Relaxed structures from a DFT study of these cases:
- a single Mo adatom on bare GaN(10-10)
- a 2-atom Mo cluster on bare GaN(10-10)
- a 3-atom Mo cluster on bare GaN(10-10)
- a 4-atom Mo cluster on bare GaN(10-10)
- a 5-atom Mo cluster on bare GaN(10-10)
- a 6-atom Mo cluster on bare GaN(10-10)

They can include metastable forms and reference structures, such as a clean host or a free molecule. Learned potentials proposed many of the starting structures, and made any amorphous part.

A slab (Ga48Mo4N48), relaxed in r2SCAN+rVV10 with the first 48 atoms held:
100
Lattice="10.8451 0 0 -4.9375 9.0948 0 0 0 27.6" pbc="T T F"
N 8.517 0.959 2
N 0.464 2.475 2
N 3.256 3.991 2
N 6.048 5.507 2
N -2.005 7.022 2
N 0.787 8.538 2
Ga 1.319 0.9 2.248
Ga 4.111 2.416 2.248
Ga 6.903 3.932 2.248
Ga -1.15 5.448 2.248
Ga 1.642 6.964 2.248
Ga 4.434 8.479 2.248
Ga 6.825 0.746 2.797
Ga -1.228 2.262 2.797
Ga 1.564 3.778 2.797
Ga 4.356 5.293 2.797
Ga -3.697 6.809 2.797
Ga -0.904 8.325 2.797
N 3.105 0.939 2.882
N 5.898 2.455 2.882
N -2.156 3.97 2.882
N 0.637 5.486 2.882
N 3.429 7.002 2.882
N -4.624 8.518 2.882
N 7.118 0.207 4.729
N -0.935 1.723 4.729
N 1.857 3.238 4.729
N 4.649 4.754 4.729
N -3.404 6.27 4.729
N -0.612 7.786 4.729
Ga -0.011 0.02 4.779
Ga 2.781 1.536 4.779
Ga 5.573 3.052 4.779
Ga -2.48 4.567 4.779
Ga 0.312 6.083 4.779
Ga 3.105 7.599 4.779
N 1.699 0.199 5.649
Ga 8.215 1.514 5.622
N 4.491 1.715 5.649
Ga 0.162 3.03 5.622
N 7.284 3.231 5.649
Ga 2.955 4.546 5.622
N -0.77 4.747 5.649
Ga 5.747 6.062 5.622
N 2.023 6.263 5.649
Ga -2.306 7.578 5.622
N 4.815 7.778 5.649
Ga 0.486 9.093 5.622
N 0.447 2.462 7.441
N 3.277 3.995 7.439
Ga 1.39 0.756 7.499
N 8.498 0.949 7.483
Ga 4.193 2.275 7.499
Ga 6.985 3.783 7.522
Ga -1.081 5.315 7.506
N 6.066 5.511 7.479
Ga 1.722 6.832 7.508
N -1.998 7.029 7.485
Ga 4.503 8.334 7.533
N 0.79 8.534 7.48
Ga 9.598 2.287 8.344
Ga 1.534 3.834 8.258
Ga 4.341 5.327 8.338
Ga 6.798 0.736 8.41
N 3.107 0.929 8.383
N 5.884 2.455 8.421
N -2.16 4.01 8.441
N 0.61 5.537 8.412
Ga -3.69 6.832 8.367
Ga -0.886 8.333 8.394
N -4.621 8.536 8.439
N 3.396 7.023 8.457
N 1.882 3.205 9.982
Ga 2.802 1.525 10.212
N 9.899 1.673 10.181
N 4.723 4.734 10.162
N 7.079 0.158 10.306
Ga 5.63 3.019 10.309
Ga 0.339 6.049 10.328
N -3.352 6.279 10.306
N -0.6 7.793 10.29
Ga 5.872 9.074 10.342
Ga -2.433 4.525 10.372
Ga 3.085 7.531 10.415
Ga 8.142 1.62 10.884
Ga 2.991 4.452 10.945
Ga 5.677 6.187 10.879
Ga 0.25 2.963 10.967
Ga -2.366 7.776 10.963
N 4.432 1.791 11.227
N 7.305 3.217 11.164
N -0.708 4.701 11.217
N 4.809 7.755 11.178
Ga 5.375 0.059 11.345
N 1.667 0.307 11.29
N 2.025 6.124 11.265
Mo 3.487 2.742 12.906
Mo 1.521 1.909 12.983
Mo -0.067 4.209 13.152
Mo 1.892 5.023 13.161

A slab (Ga48Mo4N48), relaxed in r2SCAN+rVV10 with the first 48 atoms held:
100
Lattice="10.8451 0 0 -4.9375 9.0948 0 0 0 27.6" pbc="T T F"
N 8.517 0.959 2
N 0.464 2.475 2
N 3.256 3.991 2
N 6.048 5.507 2
N -2.005 7.022 2
N 0.787 8.538 2
Ga 1.319 0.9 2.248
Ga 4.111 2.416 2.248
Ga 6.903 3.932 2.248
Ga -1.15 5.448 2.248
Ga 1.642 6.964 2.248
Ga 4.434 8.479 2.248
Ga 6.825 0.746 2.797
Ga -1.228 2.262 2.797
Ga 1.564 3.778 2.797
Ga 4.356 5.293 2.797
Ga -3.697 6.809 2.797
Ga -0.904 8.325 2.797
N 3.105 0.939 2.882
N 5.898 2.455 2.882
N -2.156 3.97 2.882
N 0.637 5.486 2.882
N 3.429 7.002 2.882
N -4.624 8.518 2.882
N 7.118 0.207 4.729
N -0.935 1.723 4.729
N 1.857 3.238 4.729
N 4.649 4.754 4.729
N -3.404 6.27 4.729
N -0.612 7.786 4.729
Ga -0.011 0.02 4.779
Ga 2.781 1.536 4.779
Ga 5.573 3.052 4.779
Ga -2.48 4.567 4.779
Ga 0.312 6.083 4.779
Ga 3.105 7.599 4.779
N 1.699 0.199 5.649
Ga 8.215 1.514 5.622
N 4.491 1.715 5.649
Ga 0.162 3.03 5.622
N 7.284 3.231 5.649
Ga 2.955 4.546 5.622
N -0.77 4.747 5.649
Ga 5.747 6.062 5.622
N 2.023 6.263 5.649
Ga -2.306 7.578 5.622
N 4.815 7.778 5.649
Ga 0.486 9.093 5.622
Ga 1.404 0.757 7.525
N 8.527 0.963 7.451
Ga 4.179 2.269 7.503
N 0.463 2.472 7.485
Ga 6.989 3.795 7.503
N 3.253 3.986 7.482
Ga -1.077 5.298 7.525
N 6.054 5.507 7.482
Ga 1.711 6.827 7.5
N -2.002 7.021 7.487
Ga 4.512 8.347 7.5
N 0.778 8.531 7.451
Ga 6.799 0.795 8.316
Ga 4.351 5.304 8.342
N 3.098 0.976 8.441
Ga 9.583 2.286 8.369
N 5.872 2.501 8.378
Ga 1.553 3.792 8.36
N 8.662 3.997 8.441
N 0.638 5.506 8.424
Ga -3.703 6.826 8.362
N 3.429 7.002 8.396
Ga -0.906 8.367 8.368
N 6.203 8.527 8.426
N 7.123 0.194 10.061
N -0.901 1.709 10.214
Ga 3.092 7.624 10.235
N -0.618 7.748 10.217
Ga 0.043 0.032 10.32
Ga 5.617 2.977 10.284
N 1.896 3.224 10.284
N 4.658 4.742 10.267
Ga 0.274 6.041 10.319
N 7.431 6.229 10.286
Ga 2.873 1.5 10.401
Ga 8.344 4.468 10.403
Ga 0.087 3.161 10.883
Ga 2.881 4.7 10.909
Ga 5.657 6.211 10.918
Ga -2.376 7.711 10.886
Ga 8.231 1.459 11.127
Ga 0.519 9.06 11.11
N 1.718 0.2 11.162
N 4.577 1.692 11.213
N 7.258 3.143 11.217
N -0.78 4.731 11.162
N 1.994 6.305 11.222
N 4.79 7.83 11.227
Mo 6.374 1.537 12.969
Mo 1.865 7.693 12.98
Mo 3.701 8.695 12.985
Mo 6.703 0.736 14.84

A slab (Ga48Mo4N48), relaxed in r2SCAN+rVV10 with the first 48 atoms held:
100
Lattice="10.8451 0 0 -4.9375 9.0948 0 0 0 27.6" pbc="T T F"
N 8.517 0.959 2
N 0.464 2.475 2
N 3.256 3.991 2
N 6.048 5.507 2
N -2.005 7.022 2
N 0.787 8.538 2
Ga 1.319 0.9 2.248
Ga 4.111 2.416 2.248
Ga 6.903 3.932 2.248
Ga -1.15 5.448 2.248
Ga 1.642 6.964 2.248
Ga 4.434 8.479 2.248
Ga 6.825 0.746 2.797
Ga -1.228 2.262 2.797
Ga 1.564 3.778 2.797
Ga 4.356 5.293 2.797
Ga -3.697 6.809 2.797
Ga -0.904 8.325 2.797
N 3.105 0.939 2.882
N 5.898 2.455 2.882
N -2.156 3.97 2.882
N 0.637 5.486 2.882
N 3.429 7.002 2.882
N -4.624 8.518 2.882
N 7.118 0.207 4.729
N -0.935 1.723 4.729
N 1.857 3.238 4.729
N 4.649 4.754 4.729
N -3.404 6.27 4.729
N -0.612 7.786 4.729
Ga -0.011 0.02 4.779
Ga 2.781 1.536 4.779
Ga 5.573 3.052 4.779
Ga -2.48 4.567 4.779
Ga 0.312 6.083 4.779
Ga 3.105 7.599 4.779
N 1.699 0.199 5.649
Ga 8.215 1.514 5.622
N 4.491 1.715 5.649
Ga 0.162 3.03 5.622
N 7.284 3.231 5.649
Ga 2.955 4.546 5.622
N -0.77 4.747 5.649
Ga 5.747 6.062 5.622
N 2.023 6.263 5.649
Ga -2.306 7.578 5.622
N 4.815 7.778 5.649
Ga 0.486 9.093 5.622
Ga 1.404 0.76 7.508
N 8.512 0.948 7.48
Ga 4.189 2.272 7.527
N 0.476 2.473 7.48
Ga 6.962 3.79 7.49
N 3.258 3.992 7.489
Ga -1.063 5.321 7.49
N 6.039 5.503 7.456
Ga 1.72 6.819 7.528
N -1.997 7.028 7.455
Ga 4.505 8.332 7.508
N 0.785 8.538 7.489
Ga -1.227 2.26 8.335
N -2.15 3.96 8.331
Ga -3.724 6.86 8.318
Ga 6.809 0.771 8.364
N 3.082 0.964 8.434
N 5.896 2.483 8.434
Ga 1.552 3.804 8.364
Ga 4.356 5.329 8.376
N 0.613 5.503 8.434
N 3.42 7.035 8.435
Ga -0.934 8.344 8.376
N -4.65 8.564 8.406
Ga -2.469 4.548 10.142
N -3.387 6.241 10.072
N 4.653 4.729 10.233
N -0.592 7.768 10.232
N 7.15 0.202 10.285
N -0.927 1.707 10.258
N 1.844 3.208 10.285
Ga -4.918 9.058 10.325
Ga 2.79 1.477 10.366
Ga 5.58 3.037 10.367
Ga 0.321 6.07 10.368
Ga 3.148 7.561 10.366
Ga 5.343 0.132 10.888
Ga 8.133 1.702 10.905
Ga 0.051 3.2 10.905
Ga 2.887 4.686 10.889
Ga 5.797 6.037 11.096
Ga -2.311 7.522 11.099
N 1.697 0.166 11.208
N 4.492 1.714 11.159
N 7.307 3.326 11.197
N -0.861 4.777 11.197
N 2.024 6.261 11.16
N 4.842 7.762 11.211
Mo 7.856 5.502 12.761
Mo 5.636 7.389 13.259
Mo -3.365 8.389 13.258
Mo 7.508 6.087 14.731

A slab (Ga48Mo4N48), relaxed in r2SCAN+rVV10 with the first 48 atoms held:
100
Lattice="10.8451 0 0 -4.9375 9.0948 0 0 0 27.6" pbc="T T F"
N 8.517 0.959 2
N 0.464 2.475 2
N 3.256 3.991 2
N 6.048 5.507 2
N -2.005 7.022 2
N 0.787 8.538 2
Ga 1.319 0.9 2.248
Ga 4.111 2.416 2.248
Ga 6.903 3.932 2.248
Ga -1.15 5.448 2.248
Ga 1.642 6.964 2.248
Ga 4.434 8.479 2.248
Ga 6.825 0.746 2.797
Ga -1.228 2.262 2.797
Ga 1.564 3.778 2.797
Ga 4.356 5.293 2.797
Ga -3.697 6.809 2.797
Ga -0.904 8.325 2.797
N 3.105 0.939 2.882
N 5.898 2.455 2.882
N -2.156 3.97 2.882
N 0.637 5.486 2.882
N 3.429 7.002 2.882
N -4.624 8.518 2.882
N 7.118 0.207 4.729
N -0.935 1.723 4.729
N 1.857 3.238 4.729
N 4.649 4.754 4.729
N -3.404 6.27 4.729
N -0.612 7.786 4.729
Ga -0.011 0.02 4.779
Ga 2.781 1.536 4.779
Ga 5.573 3.052 4.779
Ga -2.48 4.567 4.779
Ga 0.312 6.083 4.779
Ga 3.105 7.599 4.779
N 1.699 0.199 5.649
Ga 8.215 1.514 5.622
N 4.491 1.715 5.649
Ga 0.162 3.03 5.622
N 7.284 3.231 5.649
Ga 2.955 4.546 5.622
N -0.77 4.747 5.649
Ga 5.747 6.062 5.622
N 2.023 6.263 5.649
Ga -2.306 7.578 5.622
N 4.815 7.778 5.649
Ga 0.486 9.093 5.622
Ga 1.362 0.756 7.474
N 8.51 0.953 7.512
Ga 4.194 2.295 7.475
N 0.453 2.478 7.476
Ga 6.985 3.804 7.51
N 3.267 4.001 7.467
Ga -1.087 5.301 7.502
N 6.054 5.524 7.508
Ga 1.724 6.838 7.494
N -2.013 7.011 7.465
Ga 4.512 8.328 7.521
N 0.799 8.546 7.466
N 3.092 0.95 8.299
Ga -0.922 8.341 8.318
Ga 6.797 0.747 8.408
Ga -1.242 2.298 8.384
N 5.883 2.466 8.4
Ga 1.561 3.824 8.354
N -2.173 4.001 8.428
Ga 4.329 5.316 8.404
N 0.629 5.52 8.364
Ga -3.667 6.833 8.44
N 3.397 7.031 8.439
N -4.628 8.534 8.422
Ga 2.687 1.534 10.075
N -0.611 7.727 10.112
Ga 5.628 3.103 10.241
N 1.873 3.25 10.164
Ga 0.335 5.964 10.235
N 9.925 1.675 10.279
N 4.651 4.75 10.251
Ga 5.885 9.042 10.309
N 7.103 0.137 10.369
Ga -2.443 4.532 10.38
N -3.32 6.28 10.353
Ga 3.153 7.508 10.354
Ga 8.15 1.624 10.93
Ga 5.716 6.166 10.909
N 1.732 0.2 11.049
N 4.409 1.736 10.999
Ga 0.171 3.099 10.999
N 7.273 3.202 11.146
N -0.722 4.696 11.133
N 2.03 6.173 11.204
N 4.833 7.744 11.179
Mo 0.277 9.089 11.187
Ga 3.008 4.392 11.45
Ga -2.164 7.528 11.416
Mo 2.04 0.737 12.934
Mo 3.732 2.107 12.861
Ga 1.307 6.819 12.851
Mo -0.509 8.5 13.287

A slab (Ga48Mo4N48, net moment 0.1 μB), relaxed in PBEsol with the first 48 atoms held:
100
Lattice="10.8451 0 0 -4.9375 9.0948 0 0 0 27.6" pbc="T T F"
N 8.517 0.959 2
N 0.464 2.475 2
N 3.256 3.991 2
N 6.048 5.507 2
N -2.005 7.022 2
N 0.787 8.538 2
Ga 1.319 0.9 2.248
Ga 4.111 2.416 2.248
Ga 6.903 3.932 2.248
Ga -1.15 5.448 2.248
Ga 1.642 6.964 2.248
Ga 4.434 8.479 2.248
Ga 6.825 0.746 2.797
Ga -1.228 2.262 2.797
Ga 1.564 3.778 2.797
Ga 4.356 5.293 2.797
Ga -3.697 6.809 2.797
Ga -0.904 8.325 2.797
N 3.105 0.939 2.882
N 5.898 2.455 2.882
N -2.156 3.97 2.882
N 0.637 5.486 2.882
N 3.429 7.002 2.882
N -4.624 8.518 2.882
N 7.118 0.207 4.729
N -0.935 1.723 4.729
N 1.857 3.238 4.729
N 4.649 4.754 4.729
N -3.404 6.27 4.729
N -0.612 7.786 4.729
Ga -0.011 0.02 4.779
Ga 2.781 1.536 4.779
Ga 5.573 3.052 4.779
Ga -2.48 4.567 4.779
Ga 0.312 6.083 4.779
Ga 3.105 7.599 4.779
N 1.699 0.199 5.649
Ga 8.215 1.514 5.622
N 4.491 1.715 5.649
Ga 0.162 3.03 5.622
N 7.284 3.231 5.649
Ga 2.955 4.546 5.622
N -0.77 4.747 5.649
Ga 5.747 6.062 5.622
N 2.023 6.263 5.649
Ga -2.306 7.578 5.622
N 4.815 7.778 5.649
Ga 0.486 9.093 5.622
N 0.448 2.462 7.443
N 3.279 3.995 7.442
Ga 1.39 0.757 7.506
N 8.51 0.948 7.485
Ga 4.189 2.273 7.505
Ga 6.987 3.789 7.523
Ga -1.079 5.31 7.511
N 6.062 5.512 7.488
Ga 1.721 6.829 7.513
N -2.005 7.022 7.492
Ga 4.51 8.326 7.538
N 0.786 8.536 7.494
Ga 1.533 3.84 8.257
Ga 6.818 0.75 8.383
N 3.104 0.932 8.417
Ga -1.242 2.293 8.351
N 5.886 2.456 8.43
Ga 4.336 5.326 8.351
N 0.607 5.543 8.43
Ga -3.697 6.83 8.388
Ga -0.908 8.327 8.38
N -2.161 4.012 8.454
N 3.392 7.025 8.473
N -4.619 8.538 8.454
N 1.871 3.22 9.981
N 9.9 1.669 10.183
N 4.71 4.738 10.18
N 7.106 0.153 10.325
Ga 2.764 1.548 10.259
Ga 5.64 3.052 10.315
N -3.354 6.278 10.326
N -0.61 7.772 10.322
Ga -2.421 4.531 10.391
Ga 0.36 6.011 10.369
Ga 3.093 7.489 10.441
Ga 5.867 9.07 10.358
Ga 8.161 1.644 10.907
Ga 5.674 6.184 10.914
Ga 5.326 0.157 10.986
Ga 0.247 2.967 10.982
Ga 2.995 4.413 10.997
Ga -2.393 7.776 11.023
N 7.301 3.228 11.188
N 4.805 7.757 11.208
N 1.649 0.321 11.341
N 4.451 1.797 11.255
N -0.712 4.695 11.261
N 2.023 6.123 11.337
Mo 1.515 1.915 12.992
Mo 3.461 2.722 12.979
Mo -0.02 4.132 13.182
Mo 1.937 4.919 13.191

A slab (Ga48Mo4N48, net moment 0.2 μB), relaxed in rev-vdW-DF2 with the first 48 atoms held:
100
Lattice="10.8451 0 0 -4.9375 9.0948 0 0 0 27.6" pbc="T T F"
N 8.517 0.959 2
N 0.464 2.475 2
N 3.256 3.991 2
N 6.048 5.507 2
N -2.005 7.022 2
N 0.787 8.538 2
Ga 1.319 0.9 2.248
Ga 4.111 2.416 2.248
Ga 6.903 3.932 2.248
Ga -1.15 5.448 2.248
Ga 1.642 6.964 2.248
Ga 4.434 8.479 2.248
Ga 6.825 0.746 2.797
Ga -1.228 2.262 2.797
Ga 1.564 3.778 2.797
Ga 4.356 5.293 2.797
Ga -3.697 6.809 2.797
Ga -0.904 8.325 2.797
N 3.105 0.939 2.882
N 5.898 2.455 2.882
N -2.156 3.97 2.882
N 0.637 5.486 2.882
N 3.429 7.002 2.882
N -4.624 8.518 2.882
N 7.118 0.207 4.729
N -0.935 1.723 4.729
N 1.857 3.238 4.729
N 4.649 4.754 4.729
N -3.404 6.27 4.729
N -0.612 7.786 4.729
Ga -0.011 0.02 4.779
Ga 2.781 1.536 4.779
Ga 5.573 3.052 4.779
Ga -2.48 4.567 4.779
Ga 0.312 6.083 4.779
Ga 3.105 7.599 4.779
N 1.699 0.199 5.649
Ga 8.215 1.514 5.622
N 4.491 1.715 5.649
Ga 0.162 3.03 5.622
N 7.284 3.231 5.649
Ga 2.955 4.546 5.622
N -0.77 4.747 5.649
Ga 5.747 6.062 5.622
N 2.023 6.263 5.649
Ga -2.306 7.578 5.622
N 4.815 7.778 5.649
Ga 0.486 9.093 5.622
Ga 1.39 0.753 7.523
N 8.509 0.949 7.502
Ga 4.193 2.271 7.522
N 0.448 2.464 7.46
Ga 6.988 3.786 7.542
N 3.278 3.997 7.459
Ga -1.078 5.306 7.529
N 6.061 5.513 7.503
Ga 1.724 6.826 7.531
N -2.005 7.022 7.508
N 0.786 8.537 7.508
Ga 4.511 8.325 7.557
Ga 1.537 3.832 8.297
Ga 6.817 0.745 8.421
N 3.105 0.932 8.445
Ga -1.241 2.288 8.388
Ga 4.34 5.322 8.387
Ga -3.694 6.826 8.424
Ga -0.905 8.323 8.416
N 5.886 2.457 8.469
N -2.162 4.011 8.492
N 0.608 5.541 8.463
N 3.392 7.026 8.511
N -4.621 8.538 8.491
N 1.873 3.217 10.037
N 9.901 1.67 10.235
N 4.709 4.737 10.229
Ga 2.772 1.532 10.296
N 7.104 0.155 10.372
Ga 5.641 3.044 10.369
Ga -2.424 4.53 10.444
Ga 0.355 6.018 10.408
N -3.355 6.279 10.374
N -0.612 7.777 10.365
Ga 5.873 9.065 10.41
Ga 3.096 7.495 10.493
Ga 8.166 1.635 11
Ga 5.678 6.173 11.007
Ga 5.336 0.137 11.106
Ga 0.25 2.962 11.054
Ga 2.996 4.41 11.07
Ga -2.382 7.759 11.132
N 4.442 1.798 11.328
N 7.299 3.231 11.27
N -0.71 4.7 11.323
N 4.805 7.76 11.287
N 1.653 0.326 11.409
N 2.014 6.134 11.403
Mo 1.506 1.915 13.091
Mo 3.462 2.736 13.063
Mo -0.031 4.165 13.264
Mo 1.93 4.979 13.275

A slab (Ga48Mo4N48), relaxed in PBEsol with the first 48 atoms held:
100
Lattice="10.8451 0 0 -4.9375 9.0948 0 0 0 27.6" pbc="T T F"
N 8.517 0.959 2
N 0.464 2.475 2
N 3.256 3.991 2
N 6.048 5.507 2
N -2.005 7.022 2
N 0.787 8.538 2
Ga 1.319 0.9 2.248
Ga 4.111 2.416 2.248
Ga 6.903 3.932 2.248
Ga -1.15 5.448 2.248
Ga 1.642 6.964 2.248
Ga 4.434 8.479 2.248
Ga 6.825 0.746 2.797
Ga -1.228 2.262 2.797
Ga 1.564 3.778 2.797
Ga 4.356 5.293 2.797
Ga -3.697 6.809 2.797
Ga -0.904 8.325 2.797
N 3.105 0.939 2.882
N 5.898 2.455 2.882
N -2.156 3.97 2.882
N 0.637 5.486 2.882
N 3.429 7.002 2.882
N -4.624 8.518 2.882
N 7.118 0.207 4.729
N -0.935 1.723 4.729
N 1.857 3.238 4.729
N 4.649 4.754 4.729
N -3.404 6.27 4.729
N -0.612 7.786 4.729
Ga -0.011 0.02 4.779
Ga 2.781 1.536 4.779
Ga 5.573 3.052 4.779
Ga -2.48 4.567 4.779
Ga 0.312 6.083 4.779
Ga 3.105 7.599 4.779
N 1.699 0.199 5.649
Ga 8.215 1.514 5.622
N 4.491 1.715 5.649
Ga 0.162 3.03 5.622
N 7.284 3.231 5.649
Ga 2.955 4.546 5.622
N -0.77 4.747 5.649
Ga 5.747 6.062 5.622
N 2.023 6.263 5.649
Ga -2.306 7.578 5.622
N 4.815 7.778 5.649
Ga 0.486 9.093 5.622
Ga 1.406 0.756 7.531
N 8.531 0.963 7.452
Ga 4.177 2.27 7.505
N 0.466 2.472 7.491
Ga 6.99 3.797 7.505
N 3.253 3.987 7.487
Ga -1.077 5.296 7.53
N 6.052 5.507 7.487
Ga 1.713 6.825 7.505
N -2.004 7.019 7.49
Ga 4.512 8.344 7.505
N 0.777 8.529 7.452
Ga 6.797 0.798 8.305
Ga 9.586 2.286 8.373
N 5.871 2.504 8.384
Ga 1.556 3.79 8.373
Ga 4.35 5.305 8.354
N 0.638 5.505 8.437
Ga -3.703 6.823 8.373
N 3.428 7.004 8.414
Ga -0.909 8.364 8.372
N 6.204 8.527 8.438
N 3.101 0.977 8.457
N 8.66 3.995 8.456
N 7.122 0.202 10.05
N -0.898 1.707 10.225
N -0.62 7.744 10.223
Ga 0.051 0.031 10.334
Ga 5.616 2.975 10.289
N 1.901 3.223 10.303
N 4.658 4.738 10.284
Ga 0.27 6.036 10.331
N 7.429 6.225 10.303
Ga 3.088 7.63 10.261
Ga 2.881 1.5 10.421
Ga 8.341 4.464 10.42
Ga 0.088 3.164 10.894
Ga 2.879 4.708 10.934
Ga 5.652 6.214 10.936
Ga -2.379 7.713 10.895
Ga 8.232 1.456 11.109
Ga 0.526 9.045 11.099
N 1.721 0.205 11.188
N -0.786 4.732 11.187
N 4.59 1.69 11.254
N 7.251 3.136 11.252
N 1.983 6.314 11.262
N 4.792 7.84 11.265
Mo 6.377 1.542 12.903
Mo 1.87 7.705 12.965
Mo 3.679 8.685 12.967
Mo 6.758 0.801 14.758

A slab (Ga48Mo4N48), relaxed in rev-vdW-DF2 with the first 48 atoms held:
100
Lattice="10.8451 0 0 -4.9375 9.0948 0 0 0 27.6" pbc="T T F"
N 8.517 0.959 2
N 0.464 2.475 2
N 3.256 3.991 2
N 6.048 5.507 2
N -2.005 7.022 2
N 0.787 8.538 2
Ga 1.319 0.9 2.248
Ga 4.111 2.416 2.248
Ga 6.903 3.932 2.248
Ga -1.15 5.448 2.248
Ga 1.642 6.964 2.248
Ga 4.434 8.479 2.248
Ga 6.825 0.746 2.797
Ga -1.228 2.262 2.797
Ga 1.564 3.778 2.797
Ga 4.356 5.293 2.797
Ga -3.697 6.809 2.797
Ga -0.904 8.325 2.797
N 3.105 0.939 2.882
N 5.898 2.455 2.882
N -2.156 3.97 2.882
N 0.637 5.486 2.882
N 3.429 7.002 2.882
N -4.624 8.518 2.882
N 7.118 0.207 4.729
N -0.935 1.723 4.729
N 1.857 3.238 4.729
N 4.649 4.754 4.729
N -3.404 6.27 4.729
N -0.612 7.786 4.729
Ga -0.011 0.02 4.779
Ga 2.781 1.536 4.779
Ga 5.573 3.052 4.779
Ga -2.48 4.567 4.779
Ga 0.312 6.083 4.779
Ga 3.105 7.599 4.779
N 1.699 0.199 5.649
Ga 8.215 1.514 5.622
N 4.491 1.715 5.649
Ga 0.162 3.03 5.622
N 7.284 3.231 5.649
Ga 2.955 4.546 5.622
N -0.77 4.747 5.649
Ga 5.747 6.062 5.622
N 2.023 6.263 5.649
Ga -2.306 7.578 5.622
N 4.815 7.778 5.649
Ga 0.486 9.093 5.622
Ga 1.406 0.754 7.55
N 8.53 0.964 7.468
Ga 4.179 2.265 7.524
N 0.464 2.473 7.506
Ga 6.992 3.793 7.524
N 3.252 3.987 7.501
Ga -1.075 5.294 7.549
N 6.053 5.508 7.501
Ga 1.714 6.821 7.522
N -2.004 7.021 7.505
Ga 4.515 8.342 7.522
N 0.777 8.53 7.469
Ga 6.802 0.79 8.346
Ga 9.588 2.283 8.409
N 5.872 2.501 8.421
Ga 1.558 3.786 8.408
Ga 4.354 5.299 8.388
Ga -3.701 6.819 8.409
N 3.429 7.002 8.441
Ga -0.908 8.36 8.407
N 3.099 0.977 8.494
N 8.661 3.997 8.493
N 0.639 5.505 8.474
N 6.203 8.527 8.476
N 7.123 0.199 10.107
N -0.902 1.706 10.273
Ga 5.617 2.973 10.339
N 1.899 3.223 10.35
N 4.658 4.739 10.328
Ga 3.094 7.619 10.295
N -0.618 7.747 10.27
Ga 0.05 0.024 10.386
Ga 0.276 6.033 10.382
N 7.43 6.228 10.35
Ga 2.878 1.497 10.476
Ga 8.345 4.466 10.475
Ga 0.09 3.153 10.986
Ga 2.888 4.692 11.03
Ga 5.66 6.198 11.034
Ga -2.371 7.705 10.987
Ga 8.231 1.453 11.188
Ga 0.529 9.044 11.174
N 1.716 0.205 11.268
N 4.586 1.695 11.322
N 7.249 3.143 11.32
N -0.783 4.737 11.266
N 1.991 6.32 11.331
N 4.782 7.837 11.335
Mo 6.363 1.557 13.019
Mo 1.867 7.695 13.059
Mo 3.687 8.681 13.063
Mo 6.737 0.81 14.882

A slab (Ga48Mo5N48, net moment 2 μB), relaxed in r2SCAN+rVV10 with the first 48 atoms held:
101
Lattice="10.8451 0 0 -4.9375 9.0948 0 0 0 27.6" pbc="T T F"
N 8.517 0.959 2
N 0.464 2.475 2
N 3.256 3.991 2
N 6.048 5.507 2
N -2.005 7.022 2
N 0.787 8.538 2
Ga 1.319 0.9 2.248
Ga 4.111 2.416 2.248
Ga 6.903 3.932 2.248
Ga -1.15 5.448 2.248
Ga 1.642 6.964 2.248
Ga 4.434 8.479 2.248
Ga 6.825 0.746 2.797
Ga -1.228 2.262 2.797
Ga 1.564 3.778 2.797
Ga 4.356 5.293 2.797
Ga -3.697 6.809 2.797
Ga -0.904 8.325 2.797
N 3.105 0.939 2.882
N 5.898 2.455 2.882
N -2.156 3.97 2.882
N 0.637 5.486 2.882
N 3.429 7.002 2.882
N -4.624 8.518 2.882
N 7.118 0.207 4.729
N -0.935 1.723 4.729
N 1.857 3.238 4.729
N 4.649 4.754 4.729
N -3.404 6.27 4.729
N -0.612 7.786 4.729
Ga -0.011 0.02 4.779
Ga 2.781 1.536 4.779
Ga 5.573 3.052 4.779
Ga -2.48 4.567 4.779
Ga 0.312 6.083 4.779
Ga 3.105 7.599 4.779
N 1.699 0.199 5.649
Ga 8.215 1.514 5.622
N 4.491 1.715 5.649
Ga 0.162 3.03 5.622
N 7.284 3.231 5.649
Ga 2.955 4.546 5.622
N -0.77 4.747 5.649
Ga 5.747 6.062 5.622
N 2.023 6.263 5.649
Ga -2.306 7.578 5.622
N 4.815 7.778 5.649
Ga 0.486 9.093 5.622
Ga 1.384 0.757 7.516
N 8.528 0.963 7.461
Ga 4.157 2.278 7.47
N 0.46 2.482 7.508
Ga 6.993 3.817 7.47
N 3.251 3.997 7.478
Ga -1.065 5.315 7.515
N 6.045 5.513 7.478
Ga 1.707 6.826 7.493
N -2.009 7.03 7.508
Ga 4.515 8.35 7.493
N 0.778 8.531 7.461
Ga 6.817 0.763 8.341
N 5.888 2.469 8.277
N 3.095 0.961 8.41
Ga 9.586 2.264 8.405
Ga 1.575 3.813 8.409
N 8.677 3.991 8.408
Ga 4.34 5.323 8.396
N 0.637 5.523 8.439
Ga 7.113 6.82 8.409
N 3.418 7.021 8.368
Ga -0.889 8.352 8.404
N 6.189 8.537 8.442
N 7.145 0.162 10.111
Ga 5.565 3.069 10.055
N 4.642 4.765 10.209
Ga 3.134 7.547 10.199
Ga 2.747 1.497 10.28
N 9.883 1.671 10.303
N 1.879 3.236 10.283
Ga -2.428 4.574 10.279
Ga 0.333 6.034 10.338
N 7.433 6.252 10.283
N -0.552 7.78 10.302
Ga -4.919 9.072 10.343
Ga 0.092 3.134 10.893
Ga -2.352 7.695 10.894
N 4.55 1.713 10.985
N 7.253 3.182 10.974
N 1.714 0.184 11.166
Ga 8.158 1.419 11.234
N -0.764 4.727 11.166
N 2.067 6.259 11.233
N 4.796 7.734 11.237
Ga 0.603 9.088 11.232
Ga 3.076 4.43 11.391
Ga 5.78 5.894 11.383
Mo 4.688 2.397 12.818
Mo 6.608 3.43 12.82
Mo 2.088 7.14 13.052
Mo 4.058 8.15 13.063
Mo 6.996 0.44 13.431
